Relaxed point defects in NC3Ta4 (I4/mmm)

Each is one defect in a periodic cell, named by the atoms that it adds and removes. Nearby atoms may have rearranged, and its site needn't be the most stable one. Unless it was free, the lattice is the bulk crystal's, which may come from another functional.

One interstitial H atom (C15HN5Ta20), relaxed in r2SCAN with the lattice free:
41
Lattice="-4.4186 -13.3462 -0.0187 6.6364 20.0102 -4.446 13.3169 17.7745 0.0109" pbc="T T T"
Ta 6.702 13.316 -4.457
C 8.914 17.797 -4.453
N 15.52 24.435 -4.451
C 4.506 13.27 -4.446
Ta 8.822 20.016 -4.44
Ta 11.046 22.297 -4.444
C 13.319 26.696 -4.419
N 10.966 20.147 -4.315
Ta 4.452 4.436 -2.345
Ta 4.45 8.917 -2.329
C 8.86 11.059 -2.286
Ta 8.9 13.322 -2.311
C 11.161 13.356 -2.286
Ta 13.322 17.792 -2.331
Ta 13.298 22.217 -2.33
C 2.22 4.449 -2.234
C 4.441 6.678 -2.215
C 6.669 8.897 -2.22
C 4.427 11.136 -2.222
C 6.662 13.35 -2.218
C 8.882 15.55 -2.218
C 11.095 17.785 -2.235
C 13.323 20.001 -2.239
Ta 2.244 2.234 -2.143
Ta 2.245 6.646 -2.142
Ta 6.642 11.114 -2.116
Ta 11.109 15.567 -2.13
Ta 11.08 20.011 -2.124
H 9.9 12.315 -1.031
Ta -2.188 -8.937 -0.021
N -0.029 -4.457 -0.015
Ta 2.234 -4.436 -0.014
Ta 0.048 -2.253 -0.007
C 2.197 2.209 -0.004
C 6.677 2.204 -0.017
N 4.462 4.474 -0.002
Ta 6.707 4.466 -0.018
Ta 8.88 6.667 -0.017
N 8.901 8.925 -0.007
Ta 8.92 11.192 -0.006
Ta 11.013 13.298 -0.014
